Relaxed surfaces of IrGa4Ru4Fe14Te4 (P4/mmm)

Miller indices refer to the conventional cell with roughly a = 10.8 Å, c = 3.7 Å. A slab's termination, or an adsorbate's site, needn't be the most stable one. Unless it was free, the lattice is the bulk crystal's, which may come from another functional.

A (100) slab (28 Fe, 8 Ga, 2 Ir, 8 Ru and 8 Te atoms, net moment 90.6 μB), relaxed in r2SCAN:
54
Lattice="7.3862 0 0 3.6931 10.7562 0 0 0 25.1762" pbc="T T F"
Te 3.693 2.51 6.999
Te 7.386 8.247 6.999
Fe 3.693 0 7.596
Fe 1.92 1.415 8.674
Fe 5.466 1.415 8.674
Fe 5.613 9.341 8.674
Fe 9.159 9.341 8.674
Te 7.386 5.293 9.647
Te 3.693 5.464 9.647
Ga 0 0 9.803
Fe 3.693 2.761 9.828
Fe 7.386 7.995 9.828
Fe 7.386 2.707 10.006
Fe 3.693 8.049 10.006
Ga 3.693 0 10.098
Ru 1.802 1.446 11.158
Ru 5.584 1.446 11.158
Ru 5.495 9.31 11.158
Ru 9.277 9.31 11.158
Fe 1.868 4.087 11.289
Fe 5.518 4.087 11.289
Fe 5.561 6.669 11.289
Fe 9.211 6.669 11.289
Ga 3.693 2.657 12.508
Ga 7.386 8.099 12.508
Ir 0 0 12.555
Ir 3.693 0 12.622
Fe 3.693 5.378 12.588
Fe 7.386 5.378 12.588
Ga 7.386 2.657 12.669
Ga 3.693 8.099 12.669
Fe 1.825 4.087 13.887
Fe 5.561 4.087 13.887
Fe 5.518 6.669 13.887
Fe 9.254 6.669 13.887
Ru 1.891 1.446 14.018
Ru 5.495 1.446 14.018
Ru 5.584 9.31 14.018
Ru 9.189 9.31 14.018
Ga 0 0 15.078
Fe 3.693 2.707 15.171
Fe 7.386 8.049 15.171
Fe 7.386 2.761 15.348
Fe 3.693 7.995 15.348
Ga 3.693 0 15.374
Te 3.693 5.293 15.529
Te 7.386 5.464 15.529
Fe 1.773 1.415 16.502
Fe 5.613 1.415 16.502
Fe 5.466 9.341 16.502
Fe 9.306 9.341 16.502
Fe 0 0 17.581
Te 7.386 2.51 18.177
Te 3.693 8.247 18.177

A (201) slab (56 Fe, 16 Ga, 4 Ir, 16 Ru and 16 Te atoms, net moment 176.2 μB), relaxed in r2SCAN:
108
Lattice="10.7562 0 0 0 13.0481 0 0 0 26.6552" pbc="T T F"
Te 5.378 12.024 6.648
Ga 0 11.49 7.522
Fe 2.855 11.454 7.75
Fe 7.901 11.454 7.75
Ru 1.427 0.32 8.314
Ru 9.329 0.32 8.314
Fe 1.225 6.562 8.28
Fe 9.531 6.562 8.28
Te 2.65 8.738 8.329
Te 8.106 8.738 8.329
Fe 4.08 0.456 8.391
Fe 6.676 0.456 8.391
Ga 2.638 2.533 8.559
Ga 8.118 2.533 8.559
Fe 5.378 2.534 8.83
Ir 0 2.451 8.865
Fe 0 8.782 8.885
Ru 1.427 4.495 9.576
Ru 9.329 4.495 9.576
Fe 1.327 10.834 9.604
Fe 9.43 10.834 9.604
Fe 3.98 4.394 9.691
Fe 6.776 4.394 9.691
Te 5.378 6.604 10.072
Fe 2.7 6.632 10.288
Fe 8.056 6.632 10.288
Ga 0 12.95 10.372
Fe 2.709 12.925 10.354
Fe 8.048 12.925 10.354
Ga 0 6.495 10.465
Te 5.378 12.746 10.624
Fe 4.066 2.087 10.882
Fe 6.69 2.087 10.882
Fe 1.342 8.636 10.991
Fe 9.415 8.636 10.991
Ru 1.443 1.964 11.059
Ru 9.313 1.964 11.059
Fe 5.378 4.178 11.735
Ir 0 4.211 11.825
Ga 2.65 4.179 11.842
Ga 8.106 4.179 11.842
Fe 0 10.715 11.818
Te 2.839 10.686 11.833
Te 7.917 10.686 11.833
Fe 4.093 6.221 12.543
Fe 6.663 6.221 12.543
Ru 1.471 6.429 12.535
Ru 9.285 6.429 12.535
Fe 1.292 12.831 12.605
Fe 9.464 12.831 12.605
Ga 0 2.009 13.285
Fe 2.68 1.953 13.311
Te 5.378 1.984 13.327
Fe 8.076 1.953 13.311
Fe 2.68 8.5 13.344
Te 5.378 8.468 13.328
Fe 8.076 8.5 13.344
Ga 0 8.444 13.37
Ru 1.471 4.024 14.121
Ru 9.285 4.024 14.121
Fe 4.093 4.232 14.112
Fe 6.663 4.232 14.112
Fe 1.292 10.669 14.05
Fe 9.464 10.669 14.05
Ir 0 6.241 14.83
Ga 2.65 6.273 14.813
Ga 8.106 6.273 14.813
Fe 0 12.786 14.837
Te 2.839 12.815 14.822
Te 7.917 12.815 14.822
Fe 5.378 6.274 14.92
Ru 1.443 8.489 15.596
Ru 9.313 8.489 15.596
Fe 1.342 1.817 15.665
Fe 9.415 1.817 15.665
Fe 4.066 8.366 15.773
Fe 6.69 8.366 15.773
Te 5.378 10.755 16.031
Ga 0 3.957 16.19
Ga 0 10.551 16.283
Fe 2.709 10.576 16.301
Fe 8.048 10.576 16.301
Fe 2.7 3.821 16.367
Fe 8.056 3.821 16.367
Te 5.378 3.848 16.584
Fe 3.98 6.058 16.964
Fe 6.776 6.058 16.964
Ru 1.427 5.958 17.079
Ru 9.329 5.958 17.079
Fe 1.327 12.667 17.052
Fe 9.43 12.667 17.052
Fe 0 1.67 17.771
Fe 5.378 7.919 17.825
Ir 0 8.002 17.79
Ga 2.638 7.92 18.096
Ga 8.118 7.92 18.096
Te 2.65 1.715 18.326
Te 8.106 1.715 18.326
Fe 4.08 9.997 18.264
Fe 6.676 9.997 18.264
Ru 1.427 10.132 18.341
Ru 9.329 10.132 18.341
Fe 1.225 3.89 18.375
Fe 9.531 3.89 18.375
Fe 2.855 12.047 18.905
Fe 7.901 12.047 18.905
Ga 0 12.011 19.133
Te 5.378 11.477 20.007

A (301) slab (56 Fe, 16 Ga, 4 Ir, 16 Ru and 16 Te atoms, net moment 179.3 μB), relaxed in r2SCAN with the first 41 atoms held:
108
Lattice="10.7562 0 0 0 15.4417 0 0 0 24.4391" pbc="T T F"
Ir 0 5.299 10.462
Ga 2.638 5.299 10.462
Fe 5.378 5.299 10.462
Ga 8.118 5.299 10.462
Ru 1.435 7.624 10.719
Ru 9.322 7.624 10.719
Fe 4.054 7.512 10.834
Fe 6.703 7.512 10.834
Te 5.378 9.888 11.038
Ga 0 9.787 11.142
Fe 2.69 9.823 11.105
Fe 8.067 9.823 11.105
Fe 1.274 12.098 11.412
Fe 9.482 12.098 11.412
Fe 0 14.345 11.748
Te 2.783 14.345 11.748
Te 7.973 14.345 11.748
Fe 1.274 1.151 12.084
Fe 9.482 1.151 12.084
Fe 2.69 3.426 12.392
Fe 8.067 3.426 12.392
Ga 0 3.462 12.355
Te 5.378 3.361 12.459
Fe 4.054 5.737 12.662
Fe 6.703 5.737 12.662
Ru 1.435 5.625 12.778
Ru 9.322 5.625 12.778
Ir 0 7.949 13.035
Ga 2.638 7.949 13.035
Fe 5.378 7.949 13.035
Ga 8.118 7.949 13.035
Ru 1.435 10.273 13.291
Ru 9.322 10.273 13.291
Fe 4.054 10.161 13.407
Fe 6.703 10.161 13.407
Te 5.378 12.537 13.61
Ga 0 12.437 13.714
Fe 2.69 12.473 13.677
Fe 8.067 12.473 13.677
Fe 1.274 14.747 13.985
Fe 9.482 14.747 13.985
Te 5.378 14.317 6.297
Ga 0 14.05 7.339
Fe 4.018 0.676 7.6
Fe 6.738 0.676 7.6
Fe 2.766 14.03 7.556
Fe 7.99 14.03 7.556
Ru 1.421 0.638 7.716
Ru 9.335 0.638 7.716
Ga 2.651 2.864 7.674
Ga 8.105 2.864 7.674
Ir 0 2.854 7.928
Fe 5.378 2.813 7.986
Ru 1.412 5.031 8.25
Ru 9.344 5.031 8.25
Te 5.378 7.225 8.202
Fe 4.042 4.898 8.346
Fe 6.714 4.898 8.346
Ga 0 7.171 8.403
Fe 2.674 7.169 8.606
Fe 8.082 7.169 8.606
Te 2.647 11.569 8.859
Te 8.109 11.569 8.859
Fe 1.223 9.381 8.977
Fe 9.533 9.381 8.977
Fe 0 11.821 9.228
Fe 1.304 13.959 9.551
Fe 9.452 13.959 9.551
Ga 0 0.8 9.841
Fe 2.698 0.755 9.809
Fe 8.058 0.755 9.809
Te 5.378 0.693 9.956
Fe 4.052 3.087 10.085
Fe 6.704 3.087 10.085
Ru 1.455 2.965 10.161
Ru 9.302 2.965 10.161
Fe 0 1.564 14.307
Te 2.909 1.519 14.369
Te 7.847 1.519 14.369
Fe 1.397 3.775 14.649
Fe 9.359 3.775 14.649
Ga 0 6.07 14.821
Fe 2.686 5.954 15.018
Fe 8.07 5.954 15.018
Te 5.378 6.104 15.193
Fe 3.99 8.39 15.173
Fe 6.766 8.39 15.173
Ru 1.419 8.27 15.312
Ru 9.337 8.27 15.312
Fe 5.378 10.485 15.526
Ir 0 10.475 15.557
Ga 2.622 10.494 15.789
Ga 8.134 10.494 15.789
Ru 1.387 12.778 15.818
Ru 9.369 12.778 15.818
Fe 3.978 12.679 15.916
Fe 6.778 12.679 15.916
Fe 2.714 14.84 16.048
Fe 8.042 14.84 16.048
Fe 1.221 1.889 16.42
Fe 9.535 1.889 16.42
Ga 0 14.966 16.371
Fe 0 4.174 16.646
Fe 1.262 6.425 16.961
Fe 9.495 6.425 16.961
Te 5.378 14.447 17.234
Te 2.53 4.138 17.319
Te 8.226 4.138 17.319

A (221) slab (56 Fe, 16 Ga, 4 Ir, 16 Ru and 16 Te atoms, net moment 181.8 μB), relaxed in r2SCAN with the first 40 atoms held:
108
Lattice="13.0481 0 0 4.1811 12.36 0 0 0 25.11" pbc="T T F"
Ru 6.639 4.763 11.141
Fe 6.776 0.181 11.23
Fe 8.872 1.728 11.186
Fe 4.559 3.271 11.23
Fe 11.084 3.27 11.23
Fe 2.343 6.361 11.23
Ir 8.867 6.361 11.23
Fe 4.48 7.85 11.186
Fe 6.65 9.452 11.23
Fe 13.175 9.451 11.231
Fe 13.254 4.872 11.275
Ru 11.095 7.959 11.319
Fe 8.862 10.994 11.275
Te 13.3 2.439 12.509
Ga 11.042 5.625 12.53
Fe 13.254 7.089 12.53
Ga 8.867 8.657 12.53
Fe 10.962 10.283 12.53
Te 6.573 11.817 12.509
Fe 4.681 0.939 12.58
Ga 6.776 2.565 12.58
Ru 9.004 3.963 12.555
Fe 2.39 4.133 12.58
Ga 4.602 5.597 12.58
Ru 6.639 7.26 12.555
Te 15.391 8.783 12.601
Te 13.252 11.765 12.601
Fe 6.781 0.229 13.835
Ru 4.548 3.263 13.791
Fe 2.39 6.35 13.835
Fe 2.469 1.771 13.879
Fe 8.994 1.771 13.88
Fe 11.163 3.372 13.924
Ir 6.776 4.861 13.88
Fe 13.3 4.861 13.88
Fe 4.559 7.952 13.88
Fe 11.084 7.952 13.88
Fe 6.771 9.494 13.924
Fe 8.867 11.041 13.88
Ru 9.004 6.46 13.968
Te 6.907 2.346 6.921
Te 4.436 5.791 6.921
Ga 11 5.654 7.23
Ga 8.88 8.608 7.23
Fe 8.797 4.152 7.373
Fe 6.752 7.003 7.373
Ru 13.206 7.012 7.488
Ru 10.873 10.262 7.488
Fe 6.554 4.702 8.487
Ru 8.802 6.315 8.496
Ir 10.968 7.868 8.503
Fe 6.826 0.208 8.643
Fe 10.822 3.465 8.609
Fe 2.384 6.399 8.643
Fe 6.75 9.141 8.609
Fe 8.773 1.832 8.685
Fe 13.143 4.91 8.663
Fe 4.547 7.723 8.685
Ru 13.108 9.404 8.742
Fe 8.863 10.876 8.663
Fe 15.081 10.819 8.81
Te 11.151 1.028 9.471
Te 4.547 10.233 9.471
Te 4.433 0.93 9.756
Fe 6.679 2.482 9.849
Te 2.301 3.901 9.756
Fe 4.492 5.532 9.849
Fe 15.391 8.566 9.811
Fe 13.046 11.834 9.811
Ga 8.796 4.113 9.979
Ru 11.107 5.51 9.953
Ga 6.715 7.014 9.979
Ga 13.197 7.135 9.982
Ru 8.778 8.755 9.953
Ga 10.988 10.214 9.982
Ga 8.933 4.198 15.12
Ga 6.839 7.116 15.12
Ru 6.816 2.479 15.154
Fe 13.337 2.64 15.235
Ru 4.532 5.662 15.154
Fe 6.774 11.788 15.235
Ga 4.685 0.995 15.25
Ga 2.443 4.119 15.25
Fe 11.144 5.693 15.258
Fe 8.964 8.732 15.258
Te 13.343 7.318 15.379
Te 11.208 10.295 15.379
Te 11.102 0.982 15.623
Te 4.488 10.202 15.623
Fe 0.579 0.416 16.275
Ru 2.551 1.83 16.281
Fe 6.902 0.399 16.437
Fe 11.119 3.481 16.409
Fe 13.21 4.804 16.383
Fe 2.59 6.41 16.437
Fe 6.86 9.417 16.409
Fe 8.784 10.974 16.383
Fe 8.886 2.069 16.458
Fe 4.807 7.755 16.458
Ir 4.659 3.342 16.573
Ru 6.877 4.933 16.595
Fe 9.098 6.527 16.623
Fe 8.919 4.235 17.718
Fe 6.87 7.092 17.718
Ga 6.761 2.66 17.787
Ga 4.686 5.552 17.787
Te 11.231 5.419 18.173
Te 8.732 8.902 18.173

A (301) slab (56 Fe, 16 Ga, 4 Ir, 16 Ru and 16 Te atoms, net moment 180.7 μB), relaxed in r2SCAN with the first 38 atoms held:
108
Lattice="10.7562 0 0 0 15.4417 0 0 0 24.4531" pbc="T T F"
Fe 2.69 7.173 10.425
Te 5.378 7.238 10.358
Fe 8.067 7.173 10.425
Ga 0 7.137 10.462
Fe 1.274 9.448 10.733
Fe 9.482 9.448 10.733
Fe 0 11.695 11.069
Te 2.783 11.695 11.069
Te 7.973 11.695 11.069
Fe 1.274 13.943 11.405
Fe 9.482 13.943 11.405
Ga 0 0.812 11.675
Fe 2.69 0.776 11.712
Fe 8.067 0.776 11.712
Te 5.378 0.711 11.779
Fe 4.054 3.087 11.983
Fe 6.703 3.087 11.983
Ru 1.435 2.975 12.098
Ru 9.322 2.975 12.098
Ir 0 5.299 12.355
Ga 2.638 5.299 12.355
Fe 5.378 5.299 12.355
Ga 8.118 5.299 12.355
Ru 1.435 7.624 12.612
Ru 9.322 7.624 12.612
Fe 4.054 7.512 12.727
Fe 6.703 7.512 12.727
Te 5.378 9.888 12.931
Ga 0 9.787 13.035
Fe 2.69 9.823 12.998
Fe 8.067 9.823 12.998
Fe 1.274 12.098 13.305
Fe 9.482 12.098 13.305
Fe 0 14.345 13.641
Te 2.783 14.345 13.641
Te 7.973 14.345 13.641
Fe 1.274 1.151 13.977
Fe 9.482 1.151 13.977
Ga 2.602 0.229 7.189
Ga 8.155 0.229 7.189
Ir 0 0.2 7.27
Fe 5.378 0.307 7.375
Te 5.378 4.65 7.425
Fe 4.03 2.345 7.651
Fe 6.726 2.345 7.651
Ru 1.372 2.397 7.654
Ru 9.384 2.397 7.654
Ga 0 4.574 7.735
Fe 2.668 4.505 7.923
Fe 8.088 4.505 7.923
Te 2.555 9.063 8.102
Te 8.202 9.063 8.102
Fe 1.348 6.758 8.294
Fe 9.409 6.758 8.294
Te 5.378 13.436 8.624
Fe 0 8.981 8.664
Ga 0 13.581 8.942
Fe 1.206 11.26 8.952
Fe 9.55 11.26 8.952
Fe 2.703 13.702 9.263
Fe 8.054 13.702 9.263
Fe 4.06 0.406 9.433
Fe 6.696 0.406 9.433
Ru 1.392 0.34 9.502
Ru 9.364 0.34 9.502
Fe 5.378 2.639 9.738
Ga 2.665 2.637 9.846
Ga 8.091 2.637 9.846
Ir 0 2.713 9.83
Ru 1.436 4.97 10.028
Ru 9.32 4.97 10.028
Fe 4.081 4.856 10.083
Fe 6.675 4.856 10.083
Ga 0 3.473 14.193
Fe 2.693 3.343 14.354
Te 5.378 3.321 14.432
Fe 8.063 3.343 14.354
Fe 4.071 5.693 14.611
Fe 6.685 5.693 14.611
Ru 1.435 5.617 14.669
Ru 9.321 5.617 14.669
Ga 2.668 7.943 14.831
Ga 8.089 7.943 14.831
Fe 5.378 7.899 14.918
Ir 0 7.965 14.969
Fe 4.01 10.178 15.229
Fe 6.746 10.178 15.229
Ru 1.394 10.263 15.245
Ru 9.362 10.263 15.245
Fe 2.705 12.335 15.429
Fe 8.051 12.335 15.429
Ga 0 12.422 15.734
Fe 1.193 14.779 15.768
Fe 9.563 14.779 15.768
Fe 0 1.668 16.021
Fe 1.341 3.871 16.431
Fe 9.415 3.871 16.431
Te 5.378 11.972 16.567
Te 2.53 1.535 16.66
Te 8.226 1.535 16.66
Fe 2.662 6.143 16.763
Fe 8.094 6.143 16.763
Ga 0 6.122 16.948
Fe 4.045 8.492 16.946
Fe 6.711 8.492 16.946
Ru 1.51 8.271 17.068
Ru 9.246 8.271 17.068
Te 5.378 6.176 17.281

A (211) slab (56 Fe, 16 Ga, 4 Ir, 16 Ru and 16 Te atoms, net moment 181.4 μB), relaxed in r2SCAN with the first 41 atoms held:
108
Lattice="11.3726 0 0 -2.3986 12.8257 0 0 0 26.5004" pbc="T T F"
Te 5.143 0.705 11.237
Fe 10.319 3.928 11.263
Ga 4.08 7.143 11.276
Fe 9.119 10.341 11.262
Fe 7.181 12.186 11.598
Ru 8.532 5.709 11.702
Fe 2.142 8.913 11.662
Te 0.29 10.895 11.944
Fe 7.775 1.197 11.995
Te 1.489 4.325 12.046
Ir 6.575 7.61 11.995
Fe -0.364 6.307 12.328
Ru 4.619 9.511 12.287
Fe 5.97 3.034 12.391
Fe 4.032 4.879 12.727
Ga 9.071 8.077 12.713
Fe 2.832 11.293 12.727
Te 10.407 1.689 12.753
Fe 2.142 6.776 13.049
Fe 8.38 3.485 13.085
Ru 7.333 10.018 13.069
Ga 6.575 5.398 13.432
Fe 0.29 8.561 13.459
Ga 5.376 11.725 13.487
Fe 5.97 0.812 13.834
Ru 4.619 7.104 13.85
Fe -1.563 10.347 13.869
Te 3.943 2.608 14.166
Fe 9.119 5.83 14.192
Ga 2.881 9.046 14.206
Fe 7.92 12.244 14.192
Fe 8.38 1.263 14.528
Ru 7.333 7.612 14.632
Fe 0.943 10.815 14.591
Fe 6.575 3.1 14.924
Ir 5.376 9.513 14.924
Te -0.91 12.798 14.873
Te 0.29 6.227 14.975
Ru 3.42 11.413 15.217
Fe 4.771 4.937 15.32
Fe 9.81 8.21 15.257
Ru 9.832 6.148 7.501
Ga 7.777 7.843 7.611
Fe 2.751 5.119 7.847
Te 4.228 11.817 7.936
Fe 5.849 9.726 8.091
Ru 6.925 3.413 8.201
Fe 0.801 6.697 8.188
Ga 5.264 5.411 8.266
Fe -1.114 8.392 8.412
Te 2.714 2.605 8.48
Fe 0.078 2.22 8.722
Te 1.477 9.168 8.743
Fe 3.388 7.231 8.811
Fe 8.185 10.09 8.781
Ru 9.57 3.816 8.867
Ir 7.709 5.731 8.996
Fe 6.501 12.056 9.181
Fe 0.806 4.487 9.316
Fe 7.245 1.165 9.444
Ru 5.858 7.655 9.378
Te -2.285 12.476 9.388
Fe 5.151 3.044 9.832
Fe 3.999 9.576 9.778
Ga -1.067 6.164 9.91
Fe 9.564 1.543 10.168
Fe 3.333 4.847 10.158
Ru 8.557 8.097 10.198
Fe 1.55 6.689 10.523
Ga 7.731 3.459 10.592
Ga 6.53 9.832 10.637
Fe 4.701 11.748 10.845
Ru 5.806 5.222 10.932
Fe -0.294 8.456 10.901
Fe 4.082 0.364 15.578
Ga 7.885 9.945 15.626
Fe 2.838 6.714 15.691
Te 9.288 3.56 15.805
Fe 0.925 8.644 15.981
Ru 6.136 11.895 15.969
Fe 7.286 5.41 16.067
Ga 5.417 7.296 16.279
Ga 6.652 0.834 16.433
Fe -0.913 10.384 16.357
Ru 3.419 9.043 16.718
Fe 4.773 2.675 16.774
Fe 8.659 12.14 16.93
Fe 9.177 1.157 17.04
Fe 8.007 7.601 17.169
Ga 1.665 10.865 17.181
Fe -0.105 12.668 17.319
Fe 7.09 3.248 17.356
Ru 6.127 9.492 17.522
Te 2.818 4.51 17.583
Fe 5.407 5.047 17.696
Ru 4.698 0.381 17.941
Ir 4.19 11.385 17.856
Fe 3.675 6.952 18.084
Fe 8.455 10.04 18.148
Te -0.896 8.251 18.312
Fe 2.862 1.973 18.381
Fe 1.758 8.596 18.442
Ga 6.562 11.817 18.54
Fe -0.572 10.847 18.724
Fe 6.045 7.399 18.774
Te 7.681 5.354 18.968
Ga 4.201 9.247 19.215
Te 0.854 0.43 19.353

A (201) slab (56 Fe, 16 Ga, 4 Ir, 16 Ru and 16 Te atoms, net moment 179.4 μB), relaxed in r2SCAN with the first 40 atoms held:
108
Lattice="10.7562 0 0 0 13.0481 0 0 0 25.9296" pbc="T T F"
Fe 4.054 4.176 11.029
Fe 6.703 4.176 11.029
Ru 1.435 4.044 11.12
Ru 9.322 4.044 11.12
Fe 1.274 10.658 11.057
Fe 9.482 10.658 11.057
Ir 0 6.272 11.83
Ga 2.638 6.272 11.83
Fe 5.378 6.272 11.83
Ga 8.118 6.272 11.83
Fe 0 12.796 11.83
Te 2.783 12.796 11.83
Te 7.973 12.796 11.83
Ru 1.435 8.5 12.54
Ru 9.322 8.5 12.54
Fe 1.274 1.885 12.602
Fe 9.482 1.885 12.602
Fe 4.054 8.367 12.631
Fe 6.703 8.367 12.631
Ga 0 4.097 13.323
Te 5.378 10.656 13.299
Te 5.378 3.978 13.405
Fe 2.69 4.054 13.352
Fe 8.067 4.054 13.352
Ga 0 10.537 13.381
Fe 2.69 10.579 13.352
Fe 8.067 10.579 13.352
Fe 4.054 6.267 14.073
Fe 6.703 6.267 14.073
Fe 1.274 12.749 14.102
Fe 9.482 12.749 14.102
Ru 1.435 6.134 14.164
Ru 9.322 6.134 14.164
Fe 0 1.838 14.874
Te 2.783 1.838 14.874
Te 7.973 1.838 14.874
Ir 0 8.362 14.874
Ga 2.638 8.362 14.874
Fe 5.378 8.362 14.874
Ga 8.118 8.362 14.874
Te 5.378 0.748 6.43
Te 5.378 6.248 6.998
Ga 0 6.418 7.322
Ga 0 0.24 7.39
Fe 2.712 6.581 7.474
Fe 8.044 6.581 7.474
Fe 2.713 0.215 7.58
Fe 8.043 0.215 7.58
Fe 4.006 2.232 8.068
Fe 6.75 2.232 8.068
Ru 1.394 2.168 8.208
Ru 9.362 2.168 8.208
Fe 1.269 8.528 8.187
Fe 9.487 8.528 8.187
Te 2.663 10.69 8.442
Te 8.093 10.69 8.442
Ir 0 4.318 8.739
Ga 2.644 4.297 8.757
Fe 5.378 4.332 8.825
Ga 8.113 4.297 8.757
Fe 0 10.834 8.86
Fe 4.079 6.353 9.601
Fe 6.678 6.353 9.601
Ru 1.439 6.462 9.556
Ru 9.317 6.462 9.556
Fe 1.308 12.862 9.599
Fe 9.448 12.862 9.599
Te 5.378 8.635 10.223
Fe 2.706 1.94 10.28
Fe 8.05 1.94 10.28
Ga 0 1.993 10.346
Fe 2.726 8.586 10.296
Fe 8.03 8.586 10.296
Te 5.378 1.905 10.371
Ga 0 8.496 10.407
Ru 1.443 10.589 15.584
Ru 9.313 10.589 15.584
Fe 1.351 3.945 15.69
Fe 9.405 3.945 15.69
Fe 4.078 10.501 15.746
Fe 6.678 10.501 15.746
Ga 0 6.131 16.255
Ga 0 12.646 16.326
Fe 2.677 12.622 16.325
Fe 8.079 12.622 16.325
Fe 2.69 5.979 16.405
Fe 8.066 5.979 16.405
Te 5.378 12.953 16.37
Te 5.378 6.049 16.607
Fe 3.995 8.285 17.021
Fe 6.761 8.285 17.021
Ru 1.411 8.174 17.138
Ru 9.345 8.174 17.138
Fe 1.232 1.735 17.183
Fe 9.524 1.735 17.183
Fe 0 3.96 17.761
Ir 0 10.308 17.848
Fe 5.378 10.267 17.865
Ga 2.606 10.134 18.137
Ga 8.15 10.134 18.137
Te 2.555 3.791 18.358
Te 8.201 3.791 18.358
Fe 1.268 6.093 18.433
Fe 9.488 6.093 18.433
Fe 3.923 12.194 18.39
Fe 6.833 12.194 18.39
Ru 1.418 12.427 18.405
Ru 9.338 12.427 18.405

A (001) slab (42 Fe, 12 Ga, 3 Ir, 12 Ru and 12 Te atoms, net moment 134.1 μB), relaxed in r2SCAN with the first 27 atoms held:
81
Lattice="10.7562 0 0 0 10.7562 0 0 0 23.6527" pbc="T T F"
Ir 0 0 10.903
Ga 2.638 0 10.903
Fe 5.378 0 10.903
Ga 8.118 0 10.903
Ga 0 2.638 10.903
Fe 2.69 2.69 10.903
Fe 8.067 2.69 10.903
Te 5.378 2.783 10.903
Fe 0 5.378 10.903
Te 2.783 5.378 10.903
Te 7.973 5.378 10.903
Te 5.378 7.973 10.903
Ga 0 8.118 10.903
Fe 2.69 8.067 10.903
Fe 8.067 8.067 10.903
Fe 4.054 1.274 12.75
Fe 6.703 1.274 12.75
Ru 1.435 1.435 12.75
Ru 9.322 1.435 12.75
Fe 1.274 4.054 12.75
Fe 9.482 4.054 12.75
Fe 1.274 6.703 12.75
Fe 9.482 6.703 12.75
Ru 1.435 9.322 12.75
Ru 9.322 9.322 12.75
Fe 4.054 9.482 12.75
Fe 6.703 9.482 12.75
Te 5.378 2.534 6.836
Te 2.534 5.378 6.836
Te 8.222 5.378 6.836
Te 5.378 8.222 6.836
Ir 0 0 7.29
Ga 2.574 0 7.278
Ga 8.182 0 7.278
Ga 0 2.574 7.278
Ga 0 8.182 7.278
Fe 5.378 0 7.371
Fe 2.724 2.724 7.438
Fe 8.033 2.724 7.438
Fe 0 5.378 7.371
Fe 2.724 8.033 7.438
Fe 8.033 8.033 7.438
Fe 4.065 1.325 9.059
Fe 6.691 1.325 9.059
Ru 1.419 1.419 9.107
Ru 9.338 1.419 9.107
Fe 1.325 4.065 9.059
Fe 9.432 4.065 9.059
Fe 1.325 6.691 9.059
Fe 9.432 6.691 9.059
Ru 1.419 9.338 9.107
Ru 9.338 9.338 9.107
Fe 4.065 9.432 9.059
Fe 6.691 9.432 9.059
Ga 2.601 0 14.512
Ga 8.155 0 14.512
Ga 0 2.601 14.512
Ga 0 8.155 14.512
Fe 5.378 0 14.585
Fe 2.684 2.684 14.592
Fe 8.073 2.684 14.592
Fe 0 5.378 14.585
Fe 2.684 8.073 14.592
Fe 8.073 8.073 14.592
Ir 0 0 14.688
Te 5.378 2.773 14.785
Te 2.773 5.378 14.785
Te 7.984 5.378 14.785
Te 5.378 7.984 14.785
Fe 3.911 1.18 16.314
Fe 6.845 1.18 16.314
Fe 1.18 3.911 16.314
Fe 9.576 3.911 16.314
Fe 1.18 6.845 16.314
Fe 9.576 6.845 16.314
Fe 3.911 9.576 16.314
Fe 6.845 9.576 16.314
Ru 1.433 1.433 16.395
Ru 9.324 1.433 16.395
Ru 1.433 9.324 16.395
Ru 9.324 9.324 16.395
